Relaxed point defects in YScN2 (R-3m)

Each is one defect in a periodic cell, named by the atoms that it adds and removes. Nearby atoms may have rearranged, and its site needn't be the most stable one. Unless it was free, the lattice is the bulk crystal's, which may come from another functional.

W in place of one Sc atom (N30Sc14WY15, charge +1), relaxed in HSE06:
60
Lattice="-3.326 -7.6812 5.4293 -8.3151 0.9601 5.4293 -8.3151 -0.9601 -5.4293" pbc="T T T"
Sc -9.961 -1.897 -2.704
Sc -6.654 -1.931 -2.718
N -9.975 -3.831 -1.413
N -11.655 -0.958 -1.441
N -8.31 -0.966 -1.421
N -4.954 -0.963 -1.404
Y -11.62 -8.626 0.023
Y -9.97 -5.754 0.004
Y -13.295 -5.747 0.014
Y -11.626 -2.869 0.016
Y -8.322 -2.884 -0.019
Y -4.959 -2.897 -0.031
Y -9.945 -0.012 0.056
N -13.297 -7.696 1.413
N -9.968 -7.678 1.421
N -14.957 -4.795 1.436
N -11.646 -4.804 1.432
N -8.305 -4.788 1.443
N -4.992 -4.782 1.44
N -16.617 -1.902 1.427
N -13.273 -1.911 1.446
N -3.342 -1.905 1.411
N -9.94 -1.92 1.469
N -6.852 -1.806 1.577
Sc -14.956 -6.702 2.736
Sc -11.627 -6.691 2.729
Sc -8.306 -6.717 2.712
Sc -16.627 -3.858 2.707
Sc -6.649 -3.86 2.733
Sc -13.299 -3.847 2.701
Sc -9.942 -3.791 2.719
Sc -3.318 -3.83 2.723
Sc -11.664 -0.977 2.693
W -8.308 -0.958 2.715
Sc -4.951 -0.929 2.743
N -9.766 -0.1 3.862
N -13.298 -5.754 4.001
N -9.978 -5.779 4.016
N -6.635 -5.764 3.996
N -3.319 -5.762 3.993
N -16.611 -5.745 4.004
N -14.96 -2.853 4.026
N -11.634 -2.858 4.03
N -8.326 -2.85 3.975
N -4.99 -2.862 3.99
N -6.668 0.013 3.971
Y -16.626 -7.679 5.422
Y -9.973 -7.66 5.414
Y -14.96 -4.805 5.421
Y -11.634 -4.812 5.428
Y -8.306 -4.777 5.438
Y -6.67 -1.897 5.381
Y -6.664 -7.651 5.467
Y -9.966 -1.927 5.452
N -8.306 -6.731 6.837
N -9.962 -3.809 6.85
N -14.95 -6.726 6.877
N -11.617 -6.738 6.889
Sc -9.996 -5.798 8.146
Sc -13.287 -5.733 8.133

Mo in place of one Y atom (MoN30Sc15Y14, charge +1), loosely relaxed in r2SCAN:
60
Lattice="-3.326 -7.6812 5.4293 -8.3151 0.9601 5.4293 -8.3151 -0.9601 -5.4293" pbc="T T T"
Sc -6.693 -1.899 -2.768
Sc -9.932 -1.948 -2.731
N -9.952 -3.825 -1.453
N -11.655 -0.951 -1.462
N -8.32 -0.952 -1.46
N -4.96 -0.947 -1.427
Y -10.013 -5.821 0.006
Y -14.98 -2.867 0.007
Y -11.638 -2.881 -0.004
Y -8.316 -2.891 0.004
Y -4.994 -2.882 -0.037
Y -13.329 -0.004 0.028
Y -6.647 -0.004 0.01
N -13.036 -7.826 1.195
N -10.015 -7.717 1.405
N -14.978 -4.813 1.426
N -11.642 -4.813 1.413
N -8.311 -4.794 1.433
N -4.987 -4.787 1.428
N -16.622 -1.877 1.412
N -13.315 -1.921 1.413
N -9.979 -1.906 1.445
N -3.322 -1.895 1.443
N -6.643 -1.889 1.463
Sc -11.607 -6.732 2.703
Sc -8.309 -6.722 2.715
Sc -3.326 -3.858 2.697
Sc -16.634 -3.818 2.724
Sc -13.309 -3.849 2.715
Sc -9.981 -3.837 2.709
Sc -6.65 -3.826 2.708
Sc -11.654 -0.955 2.704
Sc -4.884 -1.005 2.657
Sc -8.35 -0.941 2.72
Sc -15.08 -6.666 2.767
N -16.638 -5.781 3.98
N -13.319 -5.786 3.959
N -9.983 -5.771 3.976
N -6.648 -5.758 4.006
N -3.337 -5.804 4.013
N -14.974 -2.889 3.993
N -11.648 -2.882 3.989
N -8.322 -2.865 4.006
N -4.982 -2.866 3.996
N -9.945 0.043 4.016
N -6.92 0.148 4.22
Y -13.313 -7.672 5.411
Y -6.633 -7.671 5.394
Mo -3.334 -7.676 5.424
Y -11.645 -4.787 5.419
Y -8.321 -4.794 5.425
Y -4.985 -4.808 5.412
Y -9.945 -1.853 5.417
Y -14.968 -4.793 5.46
N -14.998 -6.727 6.849
N -11.639 -6.725 6.881
N -8.305 -6.726 6.884
N -10.008 -3.85 6.872
Sc -13.267 -5.778 8.19
Sc -10.029 -5.729 8.153

Mo in place of one Y atom (MoN30Sc15Y14, charge +2, atomic moments summing to 0.9 μB), loosely relaxed in r2SCAN:
60
Lattice="-3.326 -7.6812 5.4293 -8.3151 0.9601 5.4293 -8.3151 -0.9601 -5.4293" pbc="T T T"
Sc -9.927 -1.926 -2.736
Sc -6.681 -1.907 -2.746
N -9.963 -3.84 -1.459
N -8.322 -0.958 -1.464
N -11.657 -0.947 -1.464
N -4.969 -0.951 -1.442
Y -9.997 -5.787 0.012
Y -11.637 -2.878 -0.009
Y -8.318 -2.884 0.003
Y -4.994 -2.883 -0.035
Y -13.333 0.002 0.018
Y -6.644 0.001 0.007
N -13.066 -7.818 1.213
N -10.085 -7.75 1.338
N -14.977 -4.808 1.429
N -11.646 -4.813 1.412
N -8.319 -4.807 1.43
N -4.979 -4.795 1.441
N -13.307 -1.907 1.42
N -3.328 -1.906 1.441
N -16.626 -1.804 1.353
N -9.982 -1.899 1.452
N -6.649 -1.898 1.458
Sc -11.614 -6.73 2.7
Sc -8.276 -6.698 2.738
Sc -16.641 -3.855 2.737
Sc -13.318 -3.863 2.708
Sc -9.981 -3.837 2.71
Sc -6.643 -3.813 2.715
Sc -3.321 -3.817 2.682
Sc -11.688 -0.98 2.681
Sc -4.897 -0.995 2.659
Sc -8.342 -0.946 2.721
Sc -15.066 -6.679 2.763
N -16.632 -5.769 3.98
N -13.313 -5.778 3.962
N -9.979 -5.776 3.97
N -6.655 -5.769 4.001
N -14.982 -2.881 3.982
N -11.641 -2.868 3.992
N -8.316 -2.863 4.008
N -4.982 -2.87 3.994
N -3.335 -5.881 4.075
N -9.87 0.079 4.086
N -6.888 0.138 4.204
Y -13.318 -7.676 5.413
Y -6.629 -7.676 5.403
Mo -3.334 -7.674 5.419
Y -11.645 -4.793 5.418
Y -8.322 -4.796 5.43
Y -4.982 -4.807 5.418
Y -9.961 -1.889 5.411
Y -6.668 -1.908 5.433
Y -14.966 -4.794 5.456
N -14.989 -6.725 6.866
N -11.639 -6.717 6.885
N -8.304 -6.729 6.885
N -10 -3.837 6.881
Sc -13.282 -5.768 8.166
Sc -10.032 -5.753 8.158

Mo in place of one Y atom (MoN64Sc32Y31, charge +3), relaxed in r2SCAN:
128
Lattice="-6.6521 -3.8406 10.8586 0 7.6812 10.8586 -6.6521 3.8406 -10.8586" pbc="T T T"
N -6.663 3.85 -6.903
Y -6.652 1.932 -5.435
Y -4.995 4.803 -5.428
N -8.322 2.883 -4.006
N -4.985 2.883 -4.004
N -6.656 5.77 -4.004
Sc -8.317 0.971 -2.717
Sc -4.997 0.969 -2.72
Sc -1.686 0.988 -2.731
Sc -6.664 3.85 -2.724
Sc -3.331 3.849 -2.718
Sc -4.991 6.718 -2.718
N -10 1.918 -1.432
N -6.654 1.922 -1.437
N -3.309 1.915 -1.426
N -8.321 4.811 -1.436
N -4.986 4.809 -1.438
N -6.657 7.709 -1.434
Y -10.032 0.006 -0.005
Y -6.682 0.007 -0.002
Y -3.379 0.005 -0.004
Mo -0.189 0.059 -0.015
Y -11.644 2.868 0.016
Y -8.323 2.886 -0.014
Y -5.001 2.893 -0.012
Y -6.655 5.769 -0.014
Y -8.313 8.639 0.011
N -1.434 0.826 1.204
N -6.659 9.795 1.292
N -11.725 0.924 1.371
N -8.323 0.97 1.43
N -4.957 0.968 1.423
N -9.987 3.837 1.428
N -3.315 3.815 1.425
N -6.658 3.85 1.432
N -8.306 6.748 1.426
N -5.002 6.735 1.431
Sc -8.321 -0.957 2.709
Sc -4.995 -0.954 2.714
Sc -11.666 -0.92 2.675
Sc -13.252 1.945 2.719
Sc -9.959 1.934 2.716
Sc -6.679 1.927 2.708
Sc -8.321 4.804 2.703
Sc -4.998 4.824 2.705
Sc -6.644 7.64 2.73
Sc -8.313 10.529 2.716
Sc -3.421 1.984 2.758
N -9.985 0.013 3.989
N -6.654 0.01 3.996
N -3.312 0.019 3.958
N -11.651 2.871 3.972
N -8.317 2.881 3.991
N -4.976 2.879 3.984
N -1.669 2.869 3.96
N -9.981 5.769 3.993
N -6.649 5.776 3.989
N -3.331 5.766 3.996
N -5.004 8.644 3.98
N -8.301 8.665 3.959
Y -9.987 -1.91 5.408
Y -6.652 -1.913 5.438
Y -3.333 -1.911 5.433
Y -8.326 0.964 5.414
Y -4.987 0.96 5.422
Y -1.665 0.967 5.412
Y -9.989 3.848 5.428
Y -3.319 3.849 5.425
Y -0.007 3.848 5.428
Y -6.655 3.852 5.421
Y -8.324 6.736 5.429
Y -4.989 6.739 5.418
Y -1.664 6.726 5.438
N -8.296 -0.976 6.904
N -5.006 -0.95 6.88
N -9.979 1.926 6.856
N -6.649 1.913 6.866
N -3.332 1.931 6.853
N -11.65 4.815 6.866
N -8.311 4.804 6.853
N -4.975 4.811 6.864
N -1.669 4.821 6.884
N -9.989 7.685 6.866
N -6.652 7.687 6.855
N -3.301 7.678 6.905
Sc -3.336 -0.001 8.14
Sc -6.646 0.115 8.091
Sc -8.33 2.909 8.144
Sc -4.989 2.886 8.144
Sc -1.665 2.887 8.138
Sc -3.421 5.709 8.092
Sc -13.249 5.754 8.141
Sc -9.97 5.766 8.142
Sc -6.681 5.771 8.145
Sc -11.632 8.594 8.156
N -8.296 0.935 9.429
N -5.01 0.952 9.419
N -9.979 3.847 9.42
N -6.659 3.848 9.418
N -3.324 3.872 9.421
N -11.674 6.74 9.436
N -8.316 6.723 9.417
N -4.956 6.722 9.426
N -6.645 -2.204 9.653
N -1.426 6.856 9.654
Y -3.331 1.923 10.85
Y -11.661 4.847 10.844
Y -8.33 -0.924 10.85
Y -9.989 1.945 10.856
Y -6.655 1.933 10.864
Y -8.324 4.811 10.865
Y -5.001 4.803 10.863
N -6.659 -0.014 12.279
N -8.323 2.885 12.289
N -4.986 2.883 12.289
N -9.998 5.777 12.282
N -6.657 5.772 12.29
N -3.315 5.779 12.279
Sc -8.317 0.969 13.572
Sc -4.99 0.978 13.567
Sc -3.334 3.847 13.568
Sc -9.982 3.856 13.568
Sc -6.664 3.851 13.575
N -6.656 1.924 14.856
N -8.322 4.81 14.858
N -4.988 4.81 14.856
Y -4.994 2.89 16.274
N -6.659 3.85 17.76

Mo in place of one Y atom (MoN30Sc15Y14, charge +3), loosely relaxed in HSE06:
60
Lattice="-3.326 -7.6812 5.4293 -8.3151 0.9601 5.4293 -8.3151 -0.9601 -5.4293" pbc="T T T"
Sc -6.714 -1.881 -2.768
Sc -9.956 -1.933 -2.712
N -9.977 -3.843 -1.477
N -8.323 -0.961 -1.468
N -11.629 -0.938 -1.471
N -4.96 -0.954 -1.431
Y -9.99 -5.786 0.041
Y -11.64 -2.882 -0.014
Y -8.317 -2.886 -0.007
Y -5.007 -2.879 -0.039
Y -9.994 0 -0.002
Y -3.377 -0.004 -0.008
N -13.069 -7.829 1.184
N -16.63 -1.696 1.277
N -10.066 -7.72 1.365
N -14.968 -4.817 1.423
N -11.651 -4.816 1.406
N -8.323 -4.818 1.422
N -13.305 -1.898 1.415
N -6.666 -1.915 1.435
N -3.318 -1.92 1.43
N -4.966 -4.815 1.471
N -9.993 -1.905 1.452
Sc -3.323 -3.72 2.648
Sc -11.753 -1.027 2.642
Sc -11.583 -6.688 2.726
Sc -8.28 -6.702 2.729
Sc -13.341 -3.867 2.709
Sc -9.978 -3.813 2.71
Sc -6.641 -3.832 2.714
Sc -8.252 -0.979 2.698
Sc -4.968 -0.941 2.703
Sc -15.059 -6.67 2.778
Sc -16.653 -3.903 2.751
N -16.626 -5.762 3.984
N -13.311 -5.77 3.963
N -9.99 -5.778 3.983
N -6.643 -5.776 4.008
N -14.988 -2.889 3.978
N -8.315 -2.86 4.003
N -4.971 -2.899 3.996
N -11.632 -2.845 3.998
N -6.669 0.015 3.999
N -3.311 -6.07 4.237
N -9.725 0.155 4.248
Y -16.708 -7.68 5.427
Y -9.992 -7.683 5.415
Mo -3.534 -7.618 5.416
Y -14.969 -4.795 5.449
Y -11.644 -4.792 5.438
Y -8.324 -4.79 5.429
Y -5.001 -4.761 5.418
Y -9.966 -1.919 5.423
Y -6.683 -1.863 5.407
N -14.951 -6.723 6.903
N -11.633 -6.708 6.899
N -8.292 -6.725 6.862
N -9.982 -3.802 6.874
Sc -13.322 -5.745 8.131
Sc -10.005 -5.835 8.163

Mo in place of one Y atom (MoN30Sc15Y14, charge +2, atomic moments summing to 0.9 μB), loosely relaxed in HSE06:
60
Lattice="-3.326 -7.6812 5.4293 -8.3151 0.9601 5.4293 -8.3151 -0.9601 -5.4293" pbc="T T T"
Sc -9.922 -1.93 -2.74
Sc -6.681 -1.906 -2.747
N -9.968 -3.84 -1.457
N -8.323 -0.959 -1.461
N -11.657 -0.945 -1.466
N -4.969 -0.952 -1.439
Y -9.998 -5.785 0.011
Y -14.985 -2.866 0.01
Y -11.638 -2.876 -0.009
Y -8.318 -2.883 0.002
Y -4.993 -2.885 -0.035
Y -6.644 0.002 0.007
N -13.047 -7.832 1.19
N -10.09 -7.751 1.331
N -16.626 -1.799 1.345
N -14.976 -4.81 1.425
N -11.648 -4.814 1.406
N -8.32 -4.808 1.425
N -4.979 -4.796 1.437
N -13.306 -1.906 1.416
N -9.98 -1.898 1.448
N -3.325 -1.909 1.435
N -6.65 -1.896 1.456
Sc -11.61 -6.73 2.695
Sc -8.276 -6.696 2.738
Sc -16.643 -3.856 2.739
Sc -13.317 -3.865 2.708
Sc -9.981 -3.837 2.709
Sc -6.643 -3.811 2.715
Sc -3.319 -3.817 2.68
Sc -11.688 -0.982 2.681
Sc -4.892 -0.998 2.653
Sc -8.345 -0.945 2.727
Sc -15.071 -6.675 2.77
N -16.637 -5.766 3.985
N -13.312 -5.78 3.964
N -9.98 -5.776 3.975
N -6.656 -5.77 4.004
N -14.983 -2.881 3.986
N -11.638 -2.867 3.996
N -8.314 -2.863 4.014
N -4.982 -2.868 3.998
N -3.336 -5.887 4.083
N -9.865 0.081 4.095
N -6.906 0.152 4.226
Y -13.318 -7.677 5.413
Y -6.628 -7.679 5.399
Mo -3.334 -7.674 5.419
Y -11.644 -4.793 5.42
Y -8.32 -4.798 5.431
Y -4.981 -4.808 5.411
Y -9.96 -1.891 5.413
Y -16.661 -7.675 5.452
Y -14.968 -4.793 5.455
N -14.989 -6.724 6.863
N -11.638 -6.717 6.882
N -8.304 -6.731 6.887
N -9.995 -3.837 6.878
Sc -13.282 -5.769 8.167
Sc -10.037 -5.749 8.161

Mo in place of one Y atom (MoN30Sc15Y14, charge +1), relaxed in HSE06:
60
Lattice="-3.326 -7.6812 5.4293 -8.3151 0.9601 5.4293 -8.3151 -0.9601 -5.4293" pbc="T T T"
Sc -6.695 -1.896 -2.769
Sc -9.927 -1.952 -2.732
N -8.324 -0.953 -1.457
N -11.657 -0.949 -1.464
N -9.959 -3.827 -1.447
N -4.96 -0.948 -1.422
Y -10.02 -5.825 0.006
Y -14.981 -2.867 0.016
Y -11.638 -2.882 -0.005
Y -8.318 -2.893 0.002
Y -4.993 -2.885 -0.042
Y -13.332 0.001 0.033
Y -6.648 -0.004 0.01
N -13.021 -7.84 1.178
N -10.006 -7.711 1.413
N -14.976 -4.816 1.424
N -11.646 -4.815 1.408
N -8.313 -4.795 1.431
N -4.986 -4.784 1.423
N -16.62 -1.887 1.417
N -13.312 -1.915 1.41
N -9.98 -1.906 1.438
N -3.32 -1.898 1.434
N -6.642 -1.889 1.458
Sc -4.878 -1.01 2.649
Sc -11.602 -6.732 2.704
Sc -8.309 -6.72 2.715
Sc -13.311 -3.852 2.712
Sc -3.321 -3.858 2.695
Sc -16.641 -3.817 2.725
Sc -9.981 -3.836 2.71
Sc -6.649 -3.823 2.71
Sc -11.651 -0.956 2.705
Sc -8.354 -0.942 2.72
Sc -15.085 -6.663 2.773
N -16.642 -5.777 3.987
N -13.319 -5.787 3.962
N -9.981 -5.77 3.984
N -6.649 -5.76 4.011
N -3.341 -5.792 4.006
N -14.975 -2.891 3.998
N -11.647 -2.88 3.991
N -8.316 -2.863 4.013
N -4.984 -2.862 3.999
N -9.952 0.038 4.01
N -6.932 0.159 4.238
Y -13.314 -7.672 5.41
Y -6.63 -7.676 5.388
Mo -3.331 -7.676 5.424
Y -11.644 -4.782 5.42
Y -8.322 -4.794 5.428
Y -4.983 -4.808 5.405
Y -9.94 -1.85 5.417
Y -14.969 -4.791 5.463
N -14.999 -6.727 6.844
N -11.637 -6.724 6.877
N -8.304 -6.728 6.885
N -10.003 -3.849 6.868
Sc -13.266 -5.78 8.19
Sc -10.035 -5.727 8.155

V in place of one Sc atom (N30Sc14VY15, atomic moments summing to 1.8 μB), relaxed in r2SCAN:
60
Lattice="-3.326 -7.6812 5.4293 -8.3151 0.9601 5.4293 -8.3151 -0.9601 -5.4293" pbc="T T T"
Sc -9.976 -1.912 -2.718
Sc -6.654 -1.926 -2.717
N -9.982 -3.843 -1.439
N -11.635 -0.956 -1.437
N -8.319 -0.963 -1.429
N -4.992 -0.958 -1.421
Y -9.978 -5.76 -0.003
Y -11.643 -2.878 -0.003
Y -8.324 -2.865 0.025
Y -4.99 -2.878 -0.002
Y -9.967 -0.012 0.025
Y -6.658 0 0.004
N -13.304 -7.684 1.424
N -9.976 -7.677 1.432
N -14.969 -4.796 1.423
N -11.65 -4.803 1.427
N -8.319 -4.793 1.436
N -4.99 -4.799 1.429
N -16.627 -1.915 1.423
N -13.31 -1.921 1.43
N -10 -1.929 1.436
N -3.324 -1.919 1.415
N -6.698 -1.886 1.47
Sc -14.958 -6.721 2.716
Sc -11.636 -6.72 2.709
Sc -8.321 -6.727 2.716
Sc -16.636 -3.839 2.715
Sc -13.314 -3.838 2.707
Sc -9.972 -3.812 2.703
Sc -6.654 -3.829 2.708
Sc -3.322 -3.832 2.707
Sc -11.619 -0.97 2.708
V -8.31 -0.964 2.712
Sc -5.012 -0.948 2.717
N -8.322 -2.82 3.943
N -16.622 -5.756 3.996
N -13.303 -5.762 4
N -9.983 -5.761 4.006
N -6.654 -5.757 3.993
N -3.322 -5.766 3.988
N -14.967 -2.875 4
N -11.641 -2.882 4.004
N -4.996 -2.876 3.985
N -9.935 -0.029 3.954
N -6.631 0.01 3.988
Y -16.628 -7.68 5.426
Y -6.651 -7.68 5.425
Y -14.967 -4.801 5.426
Y -11.642 -4.802 5.424
Y -8.315 -4.797 5.429
Y -4.99 -4.799 5.427
Y -9.973 -1.915 5.418
Y -6.662 -1.906 5.398
Y -8.309 0.946 5.398
N -8.316 -6.717 6.849
N -9.974 -3.836 6.847
N -11.635 -6.774 6.908
N -14.96 -6.724 6.869
Sc -13.3 -5.773 8.145
Sc -9.986 -5.786 8.149

V in place of one Sc atom (N30Sc14VY15, charge -2, atomic moments summing to 1.8 μB), loosely relaxed in r2SCAN:
60
Lattice="-3.326 -7.6812 5.4293 -8.3151 0.9601 5.4293 -8.3151 -0.9601 -5.4293" pbc="T T T"
Sc -9.979 -1.911 -2.716
Sc -6.651 -1.927 -2.719
N -9.979 -3.843 -1.437
N -11.637 -0.958 -1.434
N -8.323 -0.964 -1.428
N -4.998 -0.952 -1.432
Y -9.977 -5.759 -0.003
Y -11.64 -2.879 0.002
Y -8.312 -2.861 0.034
Y -4.987 -2.877 0.002
Y -9.963 -0.004 0.029
Y -6.664 -0.009 0.031
N -13.312 -7.684 1.433
N -9.979 -7.677 1.431
N -14.968 -4.804 1.428
N -11.653 -4.809 1.423
N -8.322 -4.795 1.429
N -4.981 -4.793 1.425
N -16.622 -1.914 1.422
N -13.309 -1.919 1.427
N -9.992 -1.925 1.438
N -6.632 -1.935 1.428
N -3.317 -1.925 1.427
Sc -14.961 -6.721 2.716
Sc -11.632 -6.718 2.713
Sc -8.324 -6.725 2.722
Sc -16.64 -3.841 2.712
Sc -13.312 -3.838 2.707
Sc -9.957 -3.809 2.714
Sc -6.66 -3.812 2.71
Sc -3.318 -3.833 2.7
Sc -11.614 -0.96 2.71
V -8.314 -0.959 2.712
Sc -5.018 -0.958 2.714
N -13.305 -5.755 3.995
N -9.985 -5.77 3.994
N -6.661 -5.766 3.997
N -3.32 -5.763 3.995
N -16.619 -5.75 4
N -14.959 -2.876 3.992
N -11.628 -2.874 3.989
N -8.317 -2.895 3.985
N -5.001 -2.881 3.99
N -10 0.019 3.995
N -6.639 0.007 3.986
Y -16.631 -7.679 5.422
Y -6.654 -7.681 5.422
Y -14.967 -4.797 5.431
Y -11.641 -4.798 5.429
Y -8.315 -4.801 5.423
Y -4.991 -4.803 5.423
Y -9.967 -1.908 5.392
Y -6.667 -1.914 5.394
Y -8.321 0.943 5.389
N -14.955 -6.719 6.863
N -11.639 -6.703 6.867
N -8.33 -6.725 6.863
N -9.971 -3.829 6.859
Sc -13.296 -5.787 8.143
Sc -10 -5.789 8.14

V in place of one Sc atom (N30Sc14VY15, charge -1, atomic moments summing to 2.5 μB), loosely relaxed in r2SCAN:
60
Lattice="-3.326 -7.6812 5.4293 -8.3151 0.9601 5.4293 -8.3151 -0.9601 -5.4293" pbc="T T T"
Sc -9.981 -1.914 -2.717
Sc -6.65 -1.924 -2.718
N -9.978 -3.844 -1.438
N -11.636 -0.956 -1.435
N -8.318 -0.964 -1.429
N -4.997 -0.955 -1.433
Y -9.978 -5.759 -0.003
Y -11.639 -2.876 0.002
Y -8.313 -2.859 0.032
Y -4.988 -2.878 0.003
Y -13.306 -0.001 -0.008
Y -9.962 -0.006 0.029
Y -6.665 -0.007 0.031
N -13.31 -7.681 1.433
N -9.979 -7.676 1.431
N -14.967 -4.801 1.428
N -11.649 -4.805 1.424
N -8.32 -4.794 1.43
N -4.986 -4.795 1.425
N -16.627 -1.914 1.423
N -13.31 -1.921 1.428
N -9.992 -1.926 1.436
N -6.632 -1.934 1.427
N -3.319 -1.922 1.428
Sc -14.962 -6.721 2.715
Sc -11.634 -6.719 2.713
Sc -8.323 -6.726 2.723
Sc -16.637 -3.84 2.71
Sc -13.31 -3.837 2.708
Sc -9.958 -3.809 2.715
Sc -6.662 -3.811 2.711
Sc -3.319 -3.832 2.699
Sc -11.611 -0.958 2.712
V -8.314 -0.961 2.712
Sc -5.021 -0.96 2.712
N -16.622 -5.753 4
N -13.305 -5.757 3.995
N -9.982 -5.768 3.995
N -6.657 -5.763 3.998
N -3.321 -5.764 3.995
N -14.962 -2.878 3.992
N -11.631 -2.876 3.992
N -8.317 -2.896 3.988
N -4.995 -2.878 3.991
N -10.001 0.016 3.997
N -6.638 0.008 3.989
Y -6.653 -7.68 5.421
Y -14.967 -4.798 5.43
Y -11.641 -4.801 5.43
Y -8.316 -4.799 5.423
Y -4.991 -4.801 5.423
Y -9.966 -1.909 5.392
Y -6.668 -1.912 5.394
Y -8.32 0.941 5.391
N -14.96 -6.722 6.862
N -11.639 -6.702 6.865
N -8.326 -6.723 6.861
N -9.975 -3.83 6.858
Sc -13.293 -5.787 8.142
Sc -9.999 -5.789 8.138

V in place of one Sc atom (N30Sc14VY15, charge +1, atomic moments summing to 0.9 μB), loosely relaxed in r2SCAN:
60
Lattice="-3.326 -7.6812 5.4293 -8.3151 0.9601 5.4293 -8.3151 -0.9601 -5.4293" pbc="T T T"
Sc -9.959 -1.908 -2.721
Sc -6.649 -1.923 -2.718
N -9.974 -3.833 -1.427
N -11.667 -0.965 -1.439
N -8.325 -0.966 -1.425
N -5.007 -0.954 -1.414
Y -13.302 -5.767 0.002
Y -9.984 -5.774 -0.014
Y -11.641 -2.882 0.007
Y -8.341 -2.898 -0.029
Y -4.968 -2.889 -0.041
Y -9.951 -0.011 0.041
N -13.297 -7.681 1.435
N -9.975 -7.682 1.42
N -14.972 -4.795 1.436
N -11.649 -4.798 1.436
N -8.315 -4.8 1.439
N -5.009 -4.763 1.428
N -16.633 -1.916 1.425
N -13.311 -1.919 1.429
N -3.361 -1.908 1.43
N -9.955 -1.936 1.457
N -6.821 -1.821 1.561
Sc -14.969 -6.708 2.723
Sc -11.652 -6.712 2.707
Sc -8.335 -6.721 2.706
Sc -16.649 -3.85 2.703
Sc -6.633 -3.918 2.73
Sc -13.307 -3.841 2.703
Sc -9.966 -3.806 2.687
Sc -3.34 -3.832 2.703
V -8.088 -1.104 2.684
Sc -11.609 -0.948 2.716
Sc -4.927 -0.934 2.738
N -8.299 -2.78 3.924
N -6.721 -0.069 3.922
N -16.628 -5.766 3.999
N -13.303 -5.763 4
N -9.976 -5.758 4.006
N -3.325 -5.776 3.985
N -6.668 -5.729 3.992
N -14.962 -2.865 4.015
N -11.643 -2.859 4.012
N -4.978 -2.886 3.99
N -10.002 0.027 4.002
Y -16.628 -7.678 5.437
Y -6.656 -7.673 5.426
Y -9.987 -7.649 5.405
Y -14.967 -4.809 5.425
Y -11.643 -4.793 5.423
Y -8.317 -4.787 5.434
Y -9.971 -1.89 5.406
Y -6.646 -1.921 5.412
Y -8.331 0.944 5.407
N -9.974 -3.821 6.849
N -14.965 -6.743 6.861
N -11.625 -6.716 6.872
N -8.322 -6.713 6.851
Sc -10.006 -5.78 8.123
Sc -13.281 -5.817 8.154

V in place of one Sc atom (N64Sc31VY32, charge +2), relaxed in r2SCAN:
128
Lattice="-6.6521 -3.8406 10.8586 0 7.6812 10.8586 -6.6521 3.8406 -10.8586" pbc="T T T"
Sc -8.309 2.884 -8.143
Sc -4.991 2.886 -8.143
N -6.639 3.837 -6.844
Y -8.279 4.783 -5.379
N -8.308 2.86 -3.997
N -6.625 5.78 -4.002
N -5.132 2.97 -3.853
Sc -9.925 3.84 -2.711
Sc -8.282 6.678 -2.71
V -6.357 3.673 -2.629
N -6.598 2.143 -1.573
N -5.149 4.654 -1.572
N -9.947 1.927 -1.44
N -3.311 1.915 -1.434
N -8.326 4.814 -1.414
N -6.639 7.657 -1.441
Y -13.295 -0.002 0.002
Y -9.973 0.007 -0.005
Y -11.634 2.881 -0.002
Y -8.317 2.91 -0.001
Y -6.675 5.754 -0.002
Y -8.309 8.641 -0.002
Y -4.99 8.64 -0.005
Y -4.949 2.861 0.065
N -11.637 0.964 1.433
N -8.305 0.973 1.415
N -4.999 0.967 1.407
N -1.658 0.96 1.44
N -9.969 3.843 1.424
N -6.64 3.837 1.42
N -3.331 3.855 1.406
N -8.308 6.719 1.427
N -4.991 6.713 1.416
N -6.649 9.601 1.433
Sc -8.317 -0.954 2.71
Sc -4.983 -0.96 2.72
Sc -13.3 1.92 2.715
Sc -9.976 1.926 2.708
Sc -6.652 1.924 2.719
Sc -3.3 1.907 2.745
Sc -8.315 4.804 2.716
Sc -4.989 4.805 2.72
Sc -1.659 4.798 2.72
Sc -6.653 7.682 2.708
Sc -3.33 7.685 2.708
N -9.983 0.001 4.008
N -6.648 0.004 3.993
N -3.32 0.009 3.989
N -11.64 2.882 4.001
N -8.312 2.883 3.991
N -4.982 2.881 3.997
N -1.664 2.881 3.989
N -9.976 5.763 3.994
N -6.649 5.763 3.991
N -3.324 5.761 3.993
N -8.31 8.647 4.003
N -4.989 8.653 4.01
Y -6.648 -1.914 5.426
Y -3.327 -1.913 5.423
Y -11.641 0.991 5.421
Y -8.309 0.967 5.424
Y -4.976 0.964 5.433
Y -9.968 3.846 5.42
Y -6.645 3.84 5.43
Y -3.319 3.833 5.433
Y -0.006 3.841 5.424
Y -8.312 6.715 5.42
Y -4.989 6.716 5.424
Y -1.664 6.719 5.428
Y -6.675 9.591 5.42
N -8.354 -0.951 6.863
N -4.999 -0.958 6.862
N -9.979 1.912 6.868
N -6.644 1.921 6.864
N -3.299 1.908 6.871
N -11.639 4.796 6.86
N -8.315 4.805 6.865
N -4.982 4.8 6.864
N -1.666 4.818 6.86
N -9.968 7.692 6.86
N -6.642 7.691 6.868
N -3.349 7.719 6.861
Sc -8.306 -2.882 8.148
Sc -4.996 -2.876 8.141
Sc -9.887 -0.005 8.148
Sc -6.609 0.005 8.14
Sc -11.658 2.918 8.101
Sc -8.318 2.888 8.14
Sc -4.985 2.882 8.144
Sc -3.305 5.723 8.141
Sc -9.983 5.766 8.139
Sc -6.657 5.765 8.139
Sc -8.353 8.64 8.1
Sc -4.936 8.567 8.147
N -6.641 -1.918 9.42
N -8.356 0.957 9.427
N -5 0.964 9.427
N -9.991 3.826 9.421
N -6.655 3.845 9.426
N -3.331 3.857 9.426
N -11.638 6.723 9.421
N -8.303 6.748 9.422
N -1.656 6.717 9.421
N -5.003 6.766 9.425
Y -8.298 -0.965 10.865
Y -9.958 1.937 10.884
Y -6.647 1.922 10.852
Y -3.327 1.924 10.851
Y -8.32 4.805 10.851
Y -4.985 4.8 10.853
Y -6.655 7.656 10.886
Y -3.309 7.674 10.865
N -6.646 0.003 12.29
N -8.335 2.882 12.274
N -5 2.893 12.292
N -9.976 5.763 12.289
N -6.659 5.787 12.273
N -3.323 5.758 12.29
Sc -4.988 0.963 13.569
Sc -6.644 3.834 13.571
Sc -3.326 3.845 13.567
N -6.657 1.934 14.847
N -8.335 4.819 14.862
N -4.996 4.809 14.85
Y -9.958 5.752 16.25
Y -4.989 2.883 16.285
N -6.652 3.844 17.717
Sc -6.655 1.93 18.999
